Relaxed structures from a DFT study of Pt(cod) adsorbed on Pt(111)

They can include metastable forms and reference structures, such as a clean host or a free molecule. Learned potentials proposed many of the starting structures, and made any amorphous part.

A slab (C8H12Pt77), relaxed in rev-vdW-DF2 with the first 38 atoms held:
97
Lattice="12.1874 0 0 -6.0937 10.5546 0 0 0 25" pbc="T T F"
Pt 0 0 6
Pt 4.811 0.555 6
Pt 9.622 1.111 6
Pt 2.245 1.667 6
Pt 7.056 2.222 6
Pt -0.321 2.777 6
Pt 4.49 3.333 6
Pt 9.301 3.889 6
Pt 1.924 4.444 6
Pt 6.735 5 6
Pt -0.641 5.555 6
Pt 4.169 6.111 6
Pt -3.207 6.666 6
Pt 1.604 7.222 6
Pt 6.414 7.777 6
Pt -0.962 8.333 6
Pt 3.849 8.888 6
Pt -3.528 9.444 6
Pt 1.283 9.999 6
Pt 3.207 0.37 8.283
Pt 8.018 0.926 8.283
Pt 0.641 1.481 8.283
Pt 5.452 2.037 8.283
Pt 10.263 2.592 8.283
Pt 2.886 3.148 8.283
Pt 7.697 3.703 8.283
Pt 0.321 4.259 8.283
Pt 5.132 4.814 8.283
Pt -2.245 5.37 8.283
Pt 2.566 5.925 8.283
Pt 7.377 6.481 8.283
Pt 0 7.036 8.283
Pt 4.811 7.592 8.283
Pt -2.566 8.147 8.283
Pt 2.245 8.703 8.283
Pt -5.132 9.258 8.283
Pt -0.321 9.814 8.283
Pt 4.49 10.369 8.283
Pt 1.606 0.177 10.545
Pt 6.413 0.729 10.542
Pt 11.226 1.282 10.543
Pt 8.661 2.395 10.543
Pt 1.283 2.952 10.543
Pt -1.284 4.063 10.541
Pt 8.335 5.174 10.55
Pt 0.961 5.731 10.544
Pt -1.608 6.841 10.54
Pt 3.209 7.393 10.549
Pt 0.642 8.507 10.541
Pt -1.927 9.621 10.544
Pt 2.888 10.17 10.541
Pt 3.854 1.854 10.557
Pt 6.095 3.511 10.556
Pt 3.53 4.622 10.554
Pt 5.775 6.286 10.558
Pt -4.176 7.953 10.551
Pt 5.455 9.057 10.552
Pt 4.812 0.537 12.846
Pt 9.626 1.095 12.841
Pt 2.238 1.651 12.847
Pt 7.067 2.187 12.835
Pt -0.326 2.764 12.839
Pt 9.319 3.872 12.844
Pt 1.902 4.425 12.838
Pt -0.641 5.547 12.84
Pt 4.12 6.131 12.849
Pt -3.197 6.659 12.84
Pt 1.589 7.22 12.845
Pt -0.962 8.322 12.838
Pt 3.844 8.887 12.842
Pt -3.528 9.432 12.844
Pt 1.282 9.986 12.842
Pt 6.096 10.544 12.842
Pt 4.476 3.293 12.868
Pt 6.795 4.968 12.857
Pt 6.416 7.77 12.867
Pt 5.242 5.07 14.912
H 6.816 2.966 15.533
H 2.687 4.648 15.643
H 3.52 6.867 15.92
H 4.716 2.009 16.088
C 6.157 3.549 16.19
H 7.593 5.128 16.202
C 3.559 4.763 16.299
C 4.065 6.073 16.444
C 6.621 4.817 16.599
C 5.043 2.758 16.828
H 5.443 7.495 17.188
H 2.938 2.966 17.276
C 3.827 3.613 17.251
C 5.003 6.545 17.529
H 5.434 2.188 17.692
C 6.137 5.547 17.84
H 3.959 4.002 18.272
H 6.983 6.096 18.279
H 4.43 6.782 18.445
H 5.817 4.816 18.596

A slab (C8H12Pt77), relaxed in rev-vdW-DF2 with the first 38 atoms held:
97
Lattice="12.1874 0 0 -6.0937 10.5546 0 0 0 25" pbc="T T F"
Pt 0 0 6
Pt 4.811 0.555 6
Pt 9.622 1.111 6
Pt 2.245 1.667 6
Pt 7.056 2.222 6
Pt -0.321 2.777 6
Pt 4.49 3.333 6
Pt 9.301 3.889 6
Pt 1.924 4.444 6
Pt 6.735 5 6
Pt -0.641 5.555 6
Pt 4.169 6.111 6
Pt -3.207 6.666 6
Pt 1.604 7.222 6
Pt 6.414 7.777 6
Pt -0.962 8.333 6
Pt 3.849 8.888 6
Pt -3.528 9.444 6
Pt 1.283 9.999 6
Pt 3.207 0.37 8.283
Pt 8.018 0.926 8.283
Pt 0.641 1.481 8.283
Pt 5.452 2.037 8.283
Pt 10.263 2.592 8.283
Pt 2.886 3.148 8.283
Pt 7.697 3.703 8.283
Pt 0.321 4.259 8.283
Pt 5.132 4.814 8.283
Pt -2.245 5.37 8.283
Pt 2.566 5.925 8.283
Pt 7.377 6.481 8.283
Pt 0 7.036 8.283
Pt 4.811 7.592 8.283
Pt -2.566 8.147 8.283
Pt 2.245 8.703 8.283
Pt -5.132 9.258 8.283
Pt -0.321 9.814 8.283
Pt 4.49 10.369 8.283
Pt 1.601 0.193 10.541
Pt 11.217 1.303 10.544
Pt 3.849 1.861 10.549
Pt 1.279 2.969 10.544
Pt -1.289 4.08 10.541
Pt 8.333 5.192 10.55
Pt 0.96 5.748 10.542
Pt -1.606 6.857 10.54
Pt -4.17 7.969 10.544
Pt 0.644 8.524 10.545
Pt 5.449 9.081 10.542
Pt -1.924 9.638 10.54
Pt 2.883 10.186 10.546
Pt 6.416 0.751 10.551
Pt 8.651 2.413 10.551
Pt 6.094 3.524 10.558
Pt 3.528 4.633 10.555
Pt 5.772 6.3 10.555
Pt 3.212 7.402 10.555
Pt -0.004 0.033 12.841
Pt 4.808 0.568 12.839
Pt 9.617 1.136 12.843
Pt 2.23 1.681 12.843
Pt -0.33 2.801 12.84
Pt 4.446 3.314 12.846
Pt 9.307 3.913 12.84
Pt 1.896 4.472 12.838
Pt -0.643 5.583 12.84
Pt -3.193 6.697 12.845
Pt 1.594 7.25 12.849
Pt 6.414 7.829 12.836
Pt -0.964 8.356 12.838
Pt 3.843 8.921 12.847
Pt -3.529 9.467 12.839
Pt 1.279 10.024 12.846
Pt 7.056 2.243 12.867
Pt 6.784 5.059 12.854
Pt 4.145 6.161 12.869
Pt 5.298 4.596 14.909
H 6.33 7.009 15.538
H 2.72 4.397 15.649
H 4.055 2.436 15.908
H 4.066 7.437 16.106
H 7.602 5.09 16.191
C 5.831 6.283 16.194
C 3.596 4.488 16.302
C 4.398 3.334 16.437
C 6.585 5.159 16.593
C 4.565 6.784 16.84
H 6.078 2.274 17.166
C 3.589 5.662 17.261
H 2.571 6.079 17.294
C 5.427 3.09 17.514
H 4.813 7.425 17.706
C 6.293 4.327 17.83
H 7.247 3.991 18.262
H 3.814 5.309 18.279
H 4.931 2.719 18.431
H 5.813 4.956 18.593

A slab (C8H12Pt77), relaxed in rev-vdW-DF2 with the first 38 atoms held:
97
Lattice="12.1874 0 0 -6.0937 10.5546 0 0 0 25" pbc="T T F"
Pt 0 0 6
Pt 4.811 0.555 6
Pt 9.622 1.111 6
Pt 2.245 1.667 6
Pt 7.056 2.222 6
Pt -0.321 2.777 6
Pt 4.49 3.333 6
Pt 9.301 3.889 6
Pt 1.924 4.444 6
Pt 6.735 5 6
Pt -0.641 5.555 6
Pt 4.169 6.111 6
Pt -3.207 6.666 6
Pt 1.604 7.222 6
Pt 6.414 7.777 6
Pt -0.962 8.333 6
Pt 3.849 8.888 6
Pt -3.528 9.444 6
Pt 1.283 9.999 6
Pt 3.207 0.37 8.283
Pt 8.018 0.926 8.283
Pt 0.641 1.481 8.283
Pt 5.452 2.037 8.283
Pt 10.263 2.592 8.283
Pt 2.886 3.148 8.283
Pt 7.697 3.703 8.283
Pt 0.321 4.259 8.283
Pt 5.132 4.814 8.283
Pt -2.245 5.37 8.283
Pt 2.566 5.925 8.283
Pt 7.377 6.481 8.283
Pt 0 7.036 8.283
Pt 4.811 7.592 8.283
Pt -2.566 8.147 8.283
Pt 2.245 8.703 8.283
Pt -5.132 9.258 8.283
Pt -0.321 9.814 8.283
Pt 4.49 10.369 8.283
Pt 6.411 0.733 10.544
Pt 11.226 1.282 10.541
Pt 3.85 1.843 10.545
Pt 8.657 2.395 10.542
Pt 1.282 2.949 10.543
Pt -1.282 4.062 10.544
Pt 3.527 4.618 10.543
Pt 0.96 5.73 10.541
Pt -1.608 6.841 10.55
Pt 3.205 7.398 10.543
Pt 0.636 8.508 10.54
Pt 2.887 10.173 10.541
Pt 1.605 0.169 10.551
Pt 6.098 3.52 10.556
Pt 8.341 5.177 10.554
Pt 5.775 6.29 10.555
Pt -4.17 7.953 10.559
Pt 5.454 9.058 10.55
Pt -1.932 9.619 10.551
Pt 4.81 0.543 12.844
Pt 9.619 1.098 12.842
Pt 2.246 1.656 12.842
Pt 7.056 2.201 12.846
Pt -0.319 2.763 12.841
Pt 4.482 3.318 12.847
Pt 9.311 3.853 12.837
Pt 1.918 4.431 12.839
Pt -0.626 5.539 12.844
Pt 4.145 6.093 12.834
Pt 1.602 7.214 12.84
Pt -0.954 8.325 12.84
Pt 3.834 8.887 12.845
Pt 1.282 9.988 12.837
Pt 6.088 10.554 12.842
Pt 6.723 4.954 12.863
Pt -3.153 6.638 12.851
Pt 6.363 7.799 12.86
Pt -3.528 9.438 12.867
Pt 7.488 6.714 14.912
H 4.867 6.483 15.523
H 8.869 4.514 15.61
H -2.215 6.603 15.926
H 5.545 4.269 16.04
C 5.739 6.365 16.181
H 5.968 8.488 16.229
C 8.373 5.229 16.278
C -3.172 6.475 16.446
C 6.379 7.547 16.611
C 5.886 4.997 16.794
H 7.439 3.553 17.215
C 7.332 4.648 17.214
H -3.027 8.437 17.225
C -3.445 7.47 17.547
H 5.199 4.895 17.655
C 7.242 7.647 17.857
H 7.532 4.983 18.243
H 7.088 8.635 18.314
H -2.89 7.184 18.46
H 6.907 6.908 18.598

A slab (C8H12Pt77), relaxed in rev-vdW-DF2 with the first 38 atoms held:
97
Lattice="12.1874 0 0 -6.0937 10.5546 0 0 0 25" pbc="T T F"
Pt 0 0 6
Pt 4.811 0.555 6
Pt 9.622 1.111 6
Pt 2.245 1.667 6
Pt 7.056 2.222 6
Pt -0.321 2.777 6
Pt 4.49 3.333 6
Pt 9.301 3.889 6
Pt 1.924 4.444 6
Pt 6.735 5 6
Pt -0.641 5.555 6
Pt 4.169 6.111 6
Pt -3.207 6.666 6
Pt 1.604 7.222 6
Pt 6.414 7.777 6
Pt -0.962 8.333 6
Pt 3.849 8.888 6
Pt -3.528 9.444 6
Pt 1.283 9.999 6
Pt 3.207 0.37 8.283
Pt 8.018 0.926 8.283
Pt 0.641 1.481 8.283
Pt 5.452 2.037 8.283
Pt 10.263 2.592 8.283
Pt 2.886 3.148 8.283
Pt 7.697 3.703 8.283
Pt 0.321 4.259 8.283
Pt 5.132 4.814 8.283
Pt -2.245 5.37 8.283
Pt 2.566 5.925 8.283
Pt 7.377 6.481 8.283
Pt 0 7.036 8.283
Pt 4.811 7.592 8.283
Pt -2.566 8.147 8.283
Pt 2.245 8.703 8.283
Pt -5.132 9.258 8.283
Pt -0.321 9.814 8.283
Pt 4.49 10.369 8.283
Pt 1.6 0.187 10.546
Pt 6.412 0.749 10.542
Pt 3.84 1.858 10.543
Pt 6.089 3.523 10.544
Pt 3.521 4.635 10.54
Pt 0.956 5.747 10.549
Pt 5.771 6.303 10.541
Pt 3.204 7.413 10.54
Pt 0.64 8.524 10.545
Pt 5.453 9.079 10.545
Pt -1.928 9.636 10.543
Pt 2.886 10.194 10.54
Pt 11.225 1.306 10.551
Pt 8.659 2.418 10.55
Pt 1.273 2.968 10.551
Pt -1.285 4.079 10.559
Pt 8.339 5.188 10.556
Pt -1.604 6.856 10.554
Pt -4.165 7.957 10.555
Pt -0.006 0.024 12.846
Pt 4.805 0.588 12.841
Pt 9.617 1.123 12.84
Pt 2.239 1.691 12.843
Pt 7.04 2.236 12.843
Pt 4.479 3.357 12.84
Pt 1.929 4.468 12.84
Pt 6.705 5.027 12.835
Pt -0.596 5.608 12.848
Pt 4.166 6.138 12.84
Pt 1.615 7.252 12.845
Pt 6.404 7.806 12.848
Pt -0.964 8.383 12.839
Pt 3.845 8.91 12.838
Pt -3.535 9.479 12.847
Pt 1.28 10.022 12.84
Pt -0.324 2.796 12.867
Pt 9.251 3.87 12.858
Pt -3.23 6.721 12.866
Pt -2.076 5.172 14.911
H 7.5 4.874 15.523
H -1.154 7.593 15.635
H 0.34 5.755 15.925
H 7.725 7.171 16.073
H 8.973 3.115 16.206
C 8.332 5.152 16.183
C -1.498 6.785 16.294
C -0.623 5.688 16.447
C 9.192 4.114 16.6
C 8.208 6.514 16.815
H -0.093 3.783 17.2
C -2.63 7.138 17.238
H -2.742 8.232 17.254
C -0.691 4.645 17.535
H 7.518 6.465 17.68
C -2.126 4.171 17.844
H 10.106 3.167 18.29
H -2.364 6.837 18.262
H -0.201 5.023 18.452
H -2.599 4.821 18.595

A slab (C8H12Pt77), relaxed in rev-vdW-DF2 with the first 38 atoms held:
97
Lattice="12.1874 0 0 -6.0937 10.5546 0 0 0 25" pbc="T T F"
Pt 0 0 6
Pt 4.811 0.555 6
Pt 9.622 1.111 6
Pt 2.245 1.667 6
Pt 7.056 2.222 6
Pt -0.321 2.777 6
Pt 4.49 3.333 6
Pt 9.301 3.889 6
Pt 1.924 4.444 6
Pt 6.735 5 6
Pt -0.641 5.555 6
Pt 4.169 6.111 6
Pt -3.207 6.666 6
Pt 1.604 7.222 6
Pt 6.414 7.777 6
Pt -0.962 8.333 6
Pt 3.849 8.888 6
Pt -3.528 9.444 6
Pt 1.283 9.999 6
Pt 3.207 0.37 8.283
Pt 8.018 0.926 8.283
Pt 0.641 1.481 8.283
Pt 5.452 2.037 8.283
Pt 10.263 2.592 8.283
Pt 2.886 3.148 8.283
Pt 7.697 3.703 8.283
Pt 0.321 4.259 8.283
Pt 5.132 4.814 8.283
Pt -2.245 5.37 8.283
Pt 2.566 5.925 8.283
Pt 7.377 6.481 8.283
Pt 0 7.036 8.283
Pt 4.811 7.592 8.283
Pt -2.566 8.147 8.283
Pt 2.245 8.703 8.283
Pt -5.132 9.258 8.283
Pt -0.321 9.814 8.283
Pt 4.49 10.369 8.283
Pt 1.592 0.175 10.536
Pt 11.206 1.293 10.54
Pt 3.843 1.849 10.537
Pt 1.275 2.96 10.54
Pt -1.29 4.066 10.533
Pt 8.332 5.179 10.536
Pt 0.96 5.739 10.539
Pt 5.755 6.291 10.548
Pt -1.606 6.846 10.537
Pt -4.182 7.952 10.542
Pt 0.644 8.519 10.544
Pt 5.44 9.068 10.544
Pt -1.925 9.622 10.532
Pt 2.88 10.175 10.547
Pt 6.425 0.757 10.59
Pt 8.631 2.395 10.586
Pt 6.111 3.493 10.574
Pt 3.53 4.632 10.55
Pt 3.207 7.393 10.559
Pt 12.169 0 12.837
Pt 4.793 0.51 12.817
Pt 9.61 1.105 12.846
Pt 2.206 1.648 12.826
Pt -0.338 2.771 12.838
Pt 4.452 3.265 12.787
Pt 9.304 3.887 12.815
Pt 1.897 4.442 12.839
Pt 6.749 5.045 12.797
Pt -0.645 5.553 12.834
Pt -3.199 6.67 12.831
Pt 1.602 7.21 12.845
Pt 6.404 7.804 12.847
Pt -0.967 8.32 12.835
Pt 3.835 8.885 12.849
Pt -3.545 9.435 12.833
Pt 4.155 6.113 12.922
Pt 1.274 9.984 12.851
Pt 7.043 2.197 13.129
Pt 5.334 4.537 14.941
H 4.344 1.274 15.093
H 7.921 4.347 15.151
H 8.225 1.981 15.348
C 7.179 2.342 15.252
H 6.42 0.38 15.72
C 7.133 3.783 15.677
H 3.201 3.208 15.762
C 4.757 1.704 16.03
C 6.269 1.42 16.053
C 4.234 3.116 16.126
H 4.278 1.118 16.839
C 4.692 4.146 16.984
H 6.643 1.454 17.095
C 7.203 4.117 17.175
H 3.975 4.93 17.247
H 7.511 5.171 17.245
H 8.011 3.524 17.644
C 5.869 3.944 17.92
H 5.796 2.945 18.38
H 5.813 4.669 18.744
